Relaxed structures from a DFT study of an O vacancy in amorphous In-Ga-Zn oxide (In:Ga:Zn = 2:3:1)

They can include metastable forms and reference structures, such as a clean host or a free molecule. Learned potentials proposed many of the starting structures, and made any amorphous part.

A periodic cell (Ga36In24O101Zn12, charge +2), relaxed in r2SCAN:
173
Lattice="12.9819 0 0 0 12.9819 0 0 0 12.9819" pbc="T T T"
O 5.688 1.055 0.014
O 8.564 12.717 0.021
In 10.662 0.105 0.081
O 0.435 9.527 0.168
Ga 8.672 4.814 0.49
O 2.373 12.176 0.521
O 3.65 8.978 0.83
Ga 2.86 3.062 0.898
O 7.184 3.765 0.855
O 6.59 7.777 0.928
O 7.03 10.788 0.897
Ga 8.855 10.581 0.981
O 1.854 4.576 1.149
Ga 0.41 6.059 1.061
In 1.066 0.709 1.183
O 12.92 2.471 1.195
O 10.199 3.992 1.204
O 4.388 4.064 1.167
O 11.817 7.173 1.188
O 9.357 8.794 1.25
In 11.458 9.2 1.186
Ga 3.298 5.723 1.304
In 3.937 11.002 1.34
In 6.842 12.861 1.377
Zn 1.704 8.981 1.57
Ga 5.019 8.098 1.783
O 1.753 7.101 1.895
Ga 8.107 7.689 1.98
O 10.406 0.951 2.062
O 2.819 1.668 2.104
Ga 5.893 3.862 2.185
O 4.963 12.459 2.312
O 8.611 5.927 2.352
Ga 9.925 2.685 2.512
O 4.355 6.584 2.527
O 12.656 5.185 2.59
O 9.651 11.091 2.625
Ga 12.841 3.385 2.746
In 10.768 6.127 2.665
O 12.688 9.858 2.898
O 5.725 2.197 3.01
O 2.525 10.404 3.01
O 7.95 0.381 3.136
Ga 4.308 1.005 3.081
O 5.154 9.392 3.09
O 0.779 12.961 3.167
Ga 9.713 12.767 3.361
O 8.418 3.095 3.535
Ga 0.878 11.157 3.527
O 6.226 4.959 3.588
O 7.941 8.558 3.624
O 11.292 3.016 3.761
Zn 1.674 7.028 3.847
O 10.775 7.892 3.859
O 1.066 2.912 4.052
Ga 8.063 4.887 4.091
Zn 9.384 9.769 4.078
Ga 7.153 1.728 4.183
Ga 1.603 1.2 4.345
Ga 3.759 9.811 4.367
O 2.523 5.405 4.463
Ga 6.431 8.995 4.475
O 9.944 5.382 4.572
In 4.563 6.062 4.625
Ga 12.108 9.034 4.56
O 3.38 0.927 4.676
O 3.259 8.069 4.776
O 5.941 0.337 4.871
O 10.437 12.821 5.042
O 0.491 7.954 5.093
Ga 11.061 4.071 5.273
Ga 1.374 4.285 5.293
O 0.507 11.075 5.331
O 5.955 7.495 5.4
O 10.773 9.93 5.447
O 5.49 10.331 5.366
O 8.144 10.92 5.474
Zn 10.111 7.173 5.562
Zn 12.184 12.578 5.637
Ga 6.627 11.848 5.684
O 12.657 4.85 5.829
O 7.578 5.099 5.892
O 0.856 0.593 5.956
O 7.173 2.376 5.955
O 3.027 10.552 6.027
In 4.705 1.038 6.443
O 4.823 5.01 6.441
In 2.04 8.479 6.447
Ga 1.833 11.933 6.512
Ga 7.16 6.762 6.584
O 2.081 3.393 6.722
O 8.656 7.788 6.723
In 9.796 11.358 6.653
O 10.353 3.316 6.77
Ga 6.335 3.911 6.854
O 11.094 7.201 7.277
O 5.805 12.28 7.333
O 3 0.311 7.444
In 8.668 2.157 7.444
O 1.901 6.367 7.404
In 4.747 10.24 7.427
O 4.974 2.694 7.636
In 12.798 6.195 7.616
O 9.183 0.143 7.735
In 1.34 1.789 7.765
In 3.301 4.739 7.845
O 11.629 11.585 7.791
O 3.694 8.468 7.975
O 0.727 8.875 8.039
O 12.271 1.589 8.091
O 6.588 6.302 8.245
Ga 11.422 3.209 8.291
Ga 9.679 7.818 8.296
O 6.404 9.29 8.28
O 1.35 11.624 8.27
O 7.491 3.644 8.362
Ga 12.949 10.46 8.593
O 12.46 4.535 8.872
O 9.608 9.594 8.906
In 10.906 0.252 8.963
In 2.207 7.579 9.218
In 5.405 7.699 9.214
O 4.113 11.184 9.183
O 10.04 2.384 9.254
Zn 5.714 12.463 9.299
Ga 2.717 12.614 9.266
Zn 4.546 2.534 9.516
O 2.778 3.462 9.466
Zn 7.713 9.916 9.46
O 3.84 6.151 9.62
O 1.525 1.065 9.738
In 7.679 5.223 9.709
O 9.298 6.627 9.712
O 0.311 6.796 9.766
O 4.375 0.685 10.093
O 12.532 10.294 10.442
O 7.077 11.648 10.369
O 10.056 12.274 10.645
Ga 12.879 5.198 10.746
O 7.856 1.516 10.832
Ga 1.777 2.583 10.762
Ga 3.709 10.334 10.792
Ga 9.385 2.627 10.945
O 5.298 3.728 10.892
O 6.324 6.409 10.916
O 2.279 8.88 10.931
In 10.292 10.058 10.918
O 2.419 11.75 10.935
O 4.995 8.938 10.962
Ga 4.715 5.439 11.149
Ga 8.297 12.758 11.149
O 0.39 3.536 11.386
Ga 10.184 6.56 11.406
In 0.162 8.201 11.432
O 8.073 9.34 11.372
O 8.356 4.064 11.461
O 11.178 5.031 11.51
O 11.048 8.184 11.521
Zn 6.462 10.378 11.997
In 0.749 11.293 12.012
In 3.886 0.249 12.141
O 10.616 1.946 12.068
In 6.604 2.698 12.109
Zn 7.357 7.637 12.059
Zn 3.631 8.025 12.093
O 0.652 6.311 12.236
O 2.643 2.006 12.347
O 4.677 11.226 12.265
O 3.867 6.232 12.569
Zn 11.829 3.322 12.693
O 8.834 6.453 12.665
O 12.683 12.805 12.87
O 10.521 10.786 12.979

A periodic cell (Ga36In24O101Zn12, charge +2), relaxed in HSE06:
173
Lattice="12.9819 0 0 0 12.9819 0 0 0 12.9819" pbc="T T T"
In 10.638 0.087 0.036
O 5.678 1.055 0.006
O 8.556 12.676 0.017
O 0.432 9.524 0.165
Ga 8.671 4.793 0.491
O 2.344 12.185 0.521
O 3.667 8.977 0.833
Ga 2.82 3.046 0.936
O 7.164 3.775 0.854
Ga 8.818 10.546 0.939
O 6.994 10.776 0.871
O 6.585 7.757 0.974
Ga 0.399 6.082 1.084
In 1.023 0.689 1.171
O 12.948 2.473 1.205
O 4.359 4.031 1.2
O 10.186 3.983 1.211
O 1.846 4.577 1.174
O 11.816 7.193 1.232
In 11.441 9.198 1.169
Ga 3.302 5.705 1.299
O 9.345 8.78 1.276
In 3.909 11.007 1.309
In 6.822 12.833 1.339
Zn 1.713 8.957 1.53
Ga 5.008 8.083 1.809
O 1.755 7.098 1.914
O 10.392 0.962 2.006
Ga 8.1 7.683 2.022
O 2.771 1.648 2.165
Ga 5.884 3.857 2.189
O 4.948 12.447 2.277
O 8.615 5.927 2.386
Ga 9.935 2.686 2.513
O 4.338 6.566 2.542
O 12.623 5.185 2.575
O 9.589 11.087 2.583
Ga 12.852 3.403 2.748
In 10.757 6.138 2.686
O 12.665 9.878 2.868
O 5.723 2.2 3.019
O 2.537 10.402 2.992
O 7.913 0.402 3.068
Ga 4.342 0.991 3.062
O 5.138 9.366 3.122
O 0.729 12.97 3.178
Ga 9.653 12.772 3.254
O 8.427 3.082 3.533
Ga 0.898 11.131 3.485
O 6.223 4.943 3.594
O 7.921 8.563 3.657
O 11.313 2.998 3.765
Zn 1.718 7.043 3.867
O 10.779 7.86 3.903
O 1.09 2.958 4.053
Ga 8.066 4.865 4.101
Zn 9.33 9.816 4.093
Ga 1.707 1.261 4.237
Ga 7.153 1.718 4.179
Ga 3.75 9.81 4.379
O 2.537 5.414 4.517
Ga 6.391 8.939 4.493
Ga 12.094 9.041 4.523
O 9.948 5.354 4.586
In 4.576 6.017 4.646
O 3.436 0.927 4.657
O 3.274 8.075 4.809
O 5.976 0.314 4.887
O 10.479 12.901 4.885
O 0.523 8.033 5.061
Zn 12.295 12.83 5.119
Ga 11.082 4.064 5.275
Ga 1.385 4.295 5.335
O 0.483 11.167 5.271
O 5.955 7.439 5.419
O 10.787 9.98 5.38
O 5.521 10.307 5.396
O 8.224 11.021 5.476
Zn 10.127 7.145 5.599
Ga 6.655 11.826 5.711
O 0.893 0.672 5.848
O 12.666 4.861 5.835
O 7.206 2.373 5.94
O 7.556 5.069 5.893
O 3.007 10.568 6.012
In 4.709 0.982 6.44
O 4.804 4.972 6.479
In 2.035 8.484 6.456
In 9.951 11.514 6.515
Ga 1.775 11.942 6.478
Ga 7.162 6.719 6.612
O 10.399 3.318 6.785
O 2.04 3.432 6.81
O 8.667 7.72 6.765
Ga 6.321 3.866 6.856
O 11.118 7.186 7.313
O 5.793 12.25 7.337
O 2.972 0.289 7.396
In 8.696 2.203 7.421
O 1.883 6.386 7.428
In 4.729 10.239 7.43
O 9.247 0.211 7.643
O 5.005 2.617 7.62
In 1.296 1.743 7.69
In 12.797 6.159 7.657
In 3.284 4.784 7.889
O 3.684 8.48 7.97
O 11.502 11.476 7.971
O 12.266 1.564 8.131
O 0.764 8.916 8.062
O 1.268 11.7 8.244
Ga 11.435 3.188 8.327
O 6.579 6.304 8.274
Ga 9.684 7.749 8.338
O 6.375 9.309 8.309
O 7.489 3.641 8.358
Ga 12.929 10.467 8.621
O 12.461 4.522 8.904
In 10.877 0.235 8.969
O 9.588 9.467 9.022
In 2.201 7.623 9.223
In 5.407 7.715 9.225
O 4.058 11.192 9.168
Ga 2.692 12.631 9.236
O 10.033 2.384 9.262
Zn 5.693 12.441 9.302
Zn 4.599 2.543 9.508
Zn 7.721 9.885 9.481
O 2.925 3.617 9.611
O 3.843 6.222 9.633
O 1.615 1.171 9.673
In 7.64 5.197 9.736
O 9.307 6.531 9.728
O 0.336 6.793 9.787
O 4.382 0.691 10.088
O 7.063 11.636 10.365
O 12.549 10.258 10.48
O 10.038 12.27 10.659
Ga 1.847 2.644 10.752
Ga 12.903 5.207 10.778
Ga 3.665 10.351 10.781
O 7.863 1.501 10.873
O 5.401 3.761 10.863
O 6.315 6.426 10.926
O 2.281 8.893 10.949
In 10.299 10.022 10.928
O 2.377 11.787 10.916
Ga 9.386 2.611 10.952
O 4.977 8.975 10.958
Ga 4.708 5.435 11.128
Ga 8.28 12.733 11.152
O 0.438 3.549 11.39
Ga 10.184 6.523 11.417
In 0.153 8.198 11.438
O 8.05 9.337 11.424
O 8.369 4.044 11.478
O 11.213 5.021 11.545
O 11.05 8.148 11.538
Zn 6.412 10.357 11.975
In 0.738 11.28 12.014
In 3.875 0.265 12.116
O 10.635 1.932 12.053
In 6.612 2.692 12.123
Zn 7.365 7.62 12.098
Zn 3.658 8.017 12.086
O 0.65 6.331 12.264
O 4.624 11.247 12.251
O 2.65 2.009 12.367
O 3.869 6.213 12.567
Zn 11.855 3.301 12.674
O 8.84 6.428 12.679
O 12.655 12.769 12.878
O 10.501 10.753 12.964

A periodic cell (Ga36In24O101Zn12, charge +2), relaxed in r2SCAN:
173
Lattice="12.9819 0 0 0 12.9819 0 0 0 12.9819" pbc="T T T"
O 8.57 12.771 0.003
In 10.652 0.118 0.099
O 0.417 9.533 0.161
Ga 8.654 4.874 0.512
O 2.367 12.197 0.524
O 3.616 8.967 0.732
O 7.04 10.818 0.831
Ga 2.841 3.121 0.882
O 7.169 3.817 0.865
Ga 0.412 6.08 1.035
O 6.588 7.843 0.982
Ga 8.843 10.571 0.957
O 1.853 4.636 1.136
O 11.801 7.179 1.132
In 1.057 0.728 1.179
O 12.921 2.506 1.192
O 4.374 4.114 1.197
O 10.182 4.053 1.232
In 11.457 9.205 1.186
Ga 3.311 5.792 1.298
In 6.834 12.873 1.346
O 9.332 8.806 1.383
In 3.937 10.995 1.393
Zn 1.751 9.007 1.533
Ga 5.007 8.233 1.814
O 1.743 7.125 1.88
O 10.404 0.983 2.078
O 2.769 1.741 2.1
Ga 8.018 7.753 2.138
Ga 5.884 3.919 2.204
O 4.921 12.604 2.195
O 8.581 5.974 2.359
Ga 9.918 2.719 2.515
O 4.367 6.676 2.521
O 12.65 5.216 2.574
In 10.75 6.134 2.609
O 9.637 11.14 2.588
Ga 12.839 3.419 2.749
O 5.03 9.738 2.848
O 12.576 9.926 2.917
Ga 4.274 1.086 3.044
O 2.443 10.356 2.998
O 7.935 0.383 3.125
O 5.698 2.271 3.064
O 0.764 12.972 3.158
Ga 9.704 12.792 3.362
O 8.404 3.094 3.542
Ga 0.858 11.158 3.51
O 6.235 5.03 3.599
O 11.283 3.052 3.762
Zn 1.701 7.036 3.822
O 10.823 7.904 3.818
O 7.942 8.609 3.781
Zn 9.566 9.673 3.857
O 1.038 2.939 4.081
Ga 8.067 4.888 4.08
Ga 7.133 1.713 4.175
Ga 1.578 1.216 4.324
Ga 3.916 9.78 4.327
O 2.547 5.426 4.484
O 9.927 5.416 4.553
In 4.591 6.154 4.632
Ga 12.148 9.065 4.587
O 3.364 0.978 4.65
O 5.918 0.278 4.828
O 3.323 8.067 4.753
O 0.52 7.957 5.079
O 10.371 12.721 5.064
Ga 11.05 4.112 5.27
Ga 1.372 4.325 5.309
O 0.461 11.037 5.322
Ga 7.086 9.007 5.363
O 5.543 10.2 5.412
Zn 10.077 7.225 5.5
O 6.019 7.492 5.526
O 10.715 9.843 5.462
O 8.015 10.71 5.725
Ga 6.549 11.805 5.678
Zn 12.134 12.531 5.67
O 12.644 4.901 5.819
O 0.826 0.559 5.919
O 7.623 4.957 5.914
O 7.135 2.281 5.971
O 3.046 10.572 5.958
In 4.685 1.024 6.404
In 2.075 8.498 6.406
O 4.866 5.033 6.453
Ga 1.82 11.907 6.478
Ga 7.113 6.544 6.63
O 8.492 7.841 6.609
In 9.779 11.243 6.726
O 10.345 3.316 6.752
O 2.052 3.429 6.76
Ga 6.302 3.814 6.857
O 10.97 7.172 7.24
O 5.766 12.295 7.327
O 2.98 0.302 7.403
In 8.67 2.14 7.444
O 1.886 6.389 7.385
In 4.69 10.277 7.431
O 4.921 2.673 7.615
In 12.761 6.264 7.59
O 9.175 0.112 7.721
In 1.307 1.76 7.687
In 3.306 4.775 7.845
O 11.64 11.585 7.769
O 3.676 8.498 7.957
O 0.7 8.876 7.978
O 12.252 1.591 8.062
Ga 9.574 7.834 8.247
O 6.406 9.311 8.21
Ga 11.422 3.225 8.272
O 6.6 6.289 8.323
O 1.357 11.627 8.252
O 7.468 3.606 8.366
Ga 12.961 10.461 8.586
O 12.442 4.573 8.831
O 9.552 9.635 8.794
In 10.895 0.254 8.94
O 10.051 2.386 9.245
In 2.19 7.606 9.193
In 5.415 7.74 9.209
O 4.099 11.216 9.194
Zn 5.696 12.499 9.297
Ga 2.715 12.652 9.252
Zn 7.667 9.956 9.448
Zn 4.583 2.562 9.526
O 2.897 3.615 9.584
O 3.854 6.223 9.591
O 1.571 1.155 9.674
O 9.232 6.633 9.658
O 0.286 6.829 9.731
In 7.611 5.173 9.776
O 4.369 0.719 10.096
O 12.521 10.309 10.427
O 7.063 11.676 10.355
O 10.046 12.265 10.616
Ga 1.822 2.649 10.735
Ga 12.865 5.221 10.706
O 7.878 1.538 10.809
O 5.451 3.809 10.801
Ga 3.677 10.374 10.809
Ga 9.412 2.638 10.943
O 2.265 8.911 10.899
O 4.997 8.993 10.931
In 10.266 10.064 10.88
O 2.386 11.802 10.922
O 6.306 6.468 10.951
Ga 4.703 5.459 11.112
Ga 8.296 12.779 11.136
O 0.393 3.558 11.34
Ga 10.156 6.557 11.337
O 8.077 9.36 11.338
In 0.14 8.219 11.418
O 11.02 8.184 11.43
O 8.382 4.066 11.483
O 11.161 5.032 11.457
Zn 3.64 8.017 12.037
Zn 6.426 10.393 11.964
In 0.747 11.302 12.026
O 10.633 1.961 12.078
In 6.637 2.728 12.108
Zn 7.356 7.67 12.114
In 3.886 0.272 12.166
O 0.63 6.327 12.2
O 2.663 2.056 12.331
O 4.65 11.253 12.268
O 3.818 6.215 12.52
O 8.84 6.475 12.628
Zn 11.864 3.333 12.662
O 12.663 12.804 12.886
O 5.71 1.097 12.955
O 10.491 10.758 12.958

A periodic cell (Ga36In24O101Zn12, charge +2), relaxed in HSE06:
173
Lattice="12.9819 0 0 0 12.9819 0 0 0 12.9819" pbc="T T T"
In 10.636 0.112 0.047
O 0.419 9.529 0.154
Ga 8.642 4.862 0.524
O 2.357 12.209 0.529
O 3.63 8.964 0.736
O 7.013 10.814 0.823
Ga 2.808 3.112 0.911
O 7.141 3.831 0.862
Ga 8.817 10.55 0.908
O 6.581 7.833 1.023
Ga 0.406 6.097 1.053
In 11.45 9.2 1.147
In 1.029 0.704 1.18
O 12.951 2.501 1.193
O 4.345 4.092 1.244
O 1.847 4.64 1.154
O 11.8 7.193 1.173
O 10.162 4.067 1.254
Ga 3.315 5.781 1.305
In 6.818 12.853 1.318
O 9.328 8.81 1.428
In 3.928 10.992 1.39
Zn 1.758 8.994 1.508
Ga 4.998 8.233 1.841
O 1.746 7.123 1.892
O 10.386 1.012 2.014
O 2.734 1.726 2.145
Ga 5.875 3.924 2.217
Ga 8.008 7.752 2.172
O 4.914 12.602 2.175
O 8.578 5.981 2.394
Ga 9.924 2.733 2.519
O 4.353 6.676 2.541
O 9.594 11.151 2.535
O 12.621 5.21 2.557
In 10.737 6.137 2.618
Ga 12.849 3.429 2.741
O 5.008 9.747 2.86
O 12.559 9.942 2.881
Ga 4.299 1.086 3.023
O 2.445 10.353 2.977
O 7.901 0.412 3.069
O 5.699 2.277 3.074
O 0.719 0.005 3.179
Ga 9.652 12.812 3.244
O 8.41 3.095 3.541
Ga 0.873 11.139 3.473
O 6.231 5.026 3.613
O 11.305 3.032 3.764
Zn 1.754 7.056 3.834
O 7.933 8.619 3.807
Zn 9.563 9.664 3.792
O 10.819 7.875 3.851
O 1.066 2.982 4.068
Ga 8.068 4.881 4.093
Ga 7.132 1.716 4.175
Ga 1.664 1.274 4.25
Ga 3.931 9.783 4.355
O 2.571 5.445 4.529
Ga 12.138 9.063 4.537
O 3.414 0.976 4.634
O 9.937 5.391 4.562
In 4.613 6.157 4.66
O 3.349 8.075 4.786
O 5.965 0.272 4.868
O 10.413 12.809 4.91
O 0.557 8.037 5.04
Zn 12.237 12.781 5.191
Ga 11.076 4.106 5.269
Ga 1.388 4.339 5.328
O 0.443 11.141 5.271
Ga 7.118 9.012 5.408
O 10.731 9.908 5.365
O 5.561 10.197 5.444
Zn 10.086 7.193 5.531
O 6.042 7.492 5.547
Ga 6.568 11.796 5.728
O 0.859 0.65 5.846
O 12.659 4.91 5.82
O 8.044 10.729 5.774
O 7.614 4.965 5.918
O 7.172 2.309 5.954
O 3.024 10.578 5.959
In 4.675 0.985 6.408
In 2.071 8.504 6.416
O 4.863 5.028 6.49
In 9.896 11.399 6.536
Ga 1.768 11.922 6.461
O 8.513 7.82 6.643
Ga 7.121 6.541 6.657
O 10.389 3.318 6.759
O 2.033 3.45 6.799
Ga 6.298 3.799 6.857
O 10.994 7.159 7.265
O 5.736 12.278 7.345
O 2.949 0.288 7.379
In 8.694 2.19 7.415
O 1.868 6.396 7.403
In 4.673 10.267 7.44
O 9.231 0.175 7.601
O 4.946 2.624 7.596
In 12.758 6.221 7.627
In 1.289 1.75 7.663
In 3.292 4.8 7.863
O 11.506 11.462 7.923
O 3.667 8.494 7.953
O 0.729 8.902 7.997
O 12.257 1.568 8.102
O 6.377 9.317 8.24
O 1.274 11.681 8.232
Ga 11.43 3.197 8.301
Ga 9.59 7.774 8.292
O 7.467 3.612 8.362
O 6.617 6.307 8.351
Ga 12.931 10.456 8.603
In 10.868 0.223 8.92
O 12.435 4.555 8.858
O 9.533 9.498 8.947
O 10.036 2.376 9.243
In 2.184 7.628 9.193
In 5.408 7.74 9.22
O 4.042 11.209 9.185
Ga 2.677 12.647 9.239
Zn 5.663 12.47 9.314
Zn 4.609 2.553 9.51
Zn 7.672 9.919 9.474
O 1.613 1.202 9.648
O 2.96 3.66 9.619
O 3.85 6.248 9.599
O 9.261 6.541 9.677
O 0.303 6.818 9.745
In 7.599 5.16 9.791
O 4.358 0.712 10.103
O 7.052 11.662 10.352
O 12.535 10.268 10.458
O 10.031 12.264 10.617
Ga 1.871 2.669 10.732
Ga 12.883 5.225 10.733
O 7.878 1.519 10.849
O 5.47 3.804 10.807
Ga 3.642 10.371 10.807
Ga 9.404 2.62 10.941
O 2.264 8.899 10.91
O 4.973 9.001 10.924
In 10.276 10.026 10.882
O 2.349 11.805 10.916
O 6.297 6.459 10.959
Ga 4.696 5.447 11.102
Ga 8.285 12.752 11.134
O 0.443 3.57 11.341
Ga 10.163 6.522 11.361
In 0.138 8.214 11.417
O 8.043 9.353 11.405
O 8.38 4.045 11.489
O 11.192 5.017 11.492
O 11.027 8.15 11.468
Zn 3.653 8.003 12.042
Zn 6.387 10.378 11.96
In 0.729 11.291 12.024
O 10.644 1.956 12.061
In 6.635 2.724 12.117
Zn 7.349 7.647 12.144
In 3.877 0.274 12.159
O 0.624 6.341 12.222
O 2.676 2.06 12.349
O 4.609 11.257 12.264
O 3.826 6.194 12.527
Zn 11.901 3.306 12.632
O 8.84 6.453 12.643
O 5.708 1.092 12.949
O 10.479 10.722 12.932
O 12.64 12.769 12.906
O 8.572 12.72 12.98

A periodic cell (Ga36In24O101Zn12), relaxed in r2SCAN:
173
Lattice="12.9819 0 0 0 12.9819 0 0 0 12.9819" pbc="T T T"
In 10.611 0.139 0.048
O 5.67 1.13 0.01
O 10.446 10.786 0.037
O 8.514 12.86 0.043
O 0.376 9.427 0.225
Ga 8.64 4.807 0.424
O 2.6 12.458 0.601
O 3.642 8.987 0.695
Ga 2.779 3.135 0.849
O 7.046 10.821 0.824
O 7.114 3.841 0.878
Ga 0.35 6.107 0.943
O 6.619 7.886 1.044
Ga 8.842 10.551 1.025
In 1.033 0.661 1.145
O 1.776 4.649 1.056
O 11.706 7.073 1.147
In 11.475 9.16 1.117
O 12.952 2.531 1.158
O 4.303 4.127 1.248
O 10.152 4.193 1.327
Ga 3.234 5.82 1.259
In 6.813 12.871 1.349
O 9.337 8.799 1.431
In 3.91 11.048 1.391
Zn 1.756 8.986 1.471
O 1.703 7.087 1.84
Ga 5.007 8.281 1.795
O 10.424 1.072 2.012
O 2.717 1.814 2.128
Ga 5.838 3.917 2.23
Ga 8.015 7.805 2.264
O 4.971 12.595 2.297
O 4.358 6.698 2.423
Ga 9.895 2.777 2.493
O 8.489 6.023 2.505
In 10.655 6.101 2.635
O 9.637 11.187 2.635
Ga 12.856 3.435 2.73
O 12.712 5.279 2.7
O 5.067 9.792 2.824
O 12.534 9.878 2.906
O 2.468 10.324 2.923
Ga 4.247 1.125 2.988
O 7.968 0.382 3.085
O 5.712 2.266 3.121
O 0.767 12.886 3.104
Ga 9.753 12.875 3.269
Ga 0.876 11.064 3.44
O 8.362 3.111 3.505
O 6.144 5.015 3.641
O 11.267 3.121 3.733
Zn 1.126 6.639 3.671
O 10.743 7.86 3.904
O 7.915 8.719 3.863
O 0.966 2.851 4.117
Ga 7.974 4.876 4.122
Zn 9.415 9.898 4.061
Ga 7.2 1.658 4.176
Ga 1.565 1.121 4.279
Ga 4.038 9.815 4.338
O 2.421 5.391 4.382
In 4.414 6.218 4.487
Ga 12.096 8.993 4.518
O 3.379 0.984 4.623
O 9.835 5.392 4.627
O 3.418 8.129 4.733
O 10.578 0.086 4.909
O 6.024 0.275 4.911
O 0.438 7.835 5.021
Ga 1.386 4.238 5.316
Ga 11.089 4.184 5.251
O 0.614 10.838 5.269
O 6.104 7.265 5.415
O 10.87 10.132 5.368
Zn 9.93 7.182 5.528
O 5.704 10.102 5.485
Ga 7.142 8.792 5.565
Ga 6.662 11.759 5.742
Zn 12.021 11.961 5.674
O 0.854 0.383 5.842
O 12.684 4.928 5.795
O 8.193 10.773 5.761
O 3.211 10.672 5.885
O 7.895 1.854 5.953
O 7.489 4.649 5.995
In 2.084 8.378 6.25
In 4.703 0.993 6.38
In 9.87 1.318 6.436
O 4.606 5.273 6.419
Ga 1.867 11.849 6.412
Ga 6.335 5.932 6.63
O 8.539 8.022 6.618
O 10.355 3.344 6.697
O 2.107 3.376 6.756
Ga 7.282 3.157 7.149
In 9.775 10.807 7.137
O 1.84 6.382 7.347
O 10.898 7.154 7.261
O 5.776 12.244 7.343
O 3.011 0.366 7.394
In 4.692 10.278 7.445
In 1.211 1.676 7.53
O 5.51 2.535 7.536
O 12.128 1.601 7.641
In 12.721 6.308 7.578
O 11.77 11.384 7.628
O 0.763 8.8 7.822
O 9.538 12.815 7.804
In 3.225 4.854 7.86
O 3.7 8.473 7.888
O 6.423 9.323 8.22
O 1.463 11.559 8.206
Ga 11.386 3.22 8.275
O 6.651 6.332 8.344
Ga 9.441 7.73 8.256
Ga 0.067 10.355 8.473
O 7.994 3.567 8.744
O 12.419 4.591 8.789
O 9.502 9.555 8.861
In 11.201 0.157 9.142
In 2.185 7.658 9.133
In 5.417 7.766 9.225
O 4.092 11.224 9.223
Ga 2.806 12.713 9.206
Zn 5.709 12.506 9.295
O 10.395 2.208 9.411
Zn 4.806 2.601 9.38
O 3.081 3.587 9.501
O 1.538 1.223 9.575
O 3.838 6.256 9.591
Zn 7.596 9.93 9.551
O 0.271 6.899 9.684
O 9.222 6.676 9.764
In 7.62 5.225 9.861
O 4.398 0.787 10.034
O 12.493 10.184 10.261
O 6.994 11.653 10.405
Ga 1.909 2.72 10.628
Ga 12.861 5.305 10.674
O 9.91 12.151 10.693
O 7.814 1.511 10.8
Ga 9.345 2.611 10.807
O 5.523 3.846 10.771
O 2.298 8.939 10.836
Ga 3.564 10.441 10.849
O 4.982 9.045 10.914
O 2.309 11.965 10.903
In 0.217 12.289 10.896
O 6.289 6.511 10.989
In 10.222 10.046 10.962
Ga 4.7 5.463 11.094
O 0.455 3.614 11.226
Ga 8.231 12.761 11.18
Ga 10.196 6.594 11.428
In 0.193 8.393 11.41
O 8.057 9.337 11.382
O 11.189 5.059 11.462
O 8.4 4.036 11.564
O 11.031 8.225 11.569
Zn 3.664 8.031 12.003
Zn 6.357 10.365 11.991
In 3.875 0.331 12.131
In 6.641 2.716 12.121
O 0.615 6.405 12.132
O 10.475 2.052 12.175
O 2.712 2.167 12.236
Zn 7.362 7.67 12.199
O 4.606 11.278 12.246
Zn 11.939 3.233 12.501
O 3.778 6.21 12.481
O 8.84 6.466 12.674
O 12.64 12.819 12.838
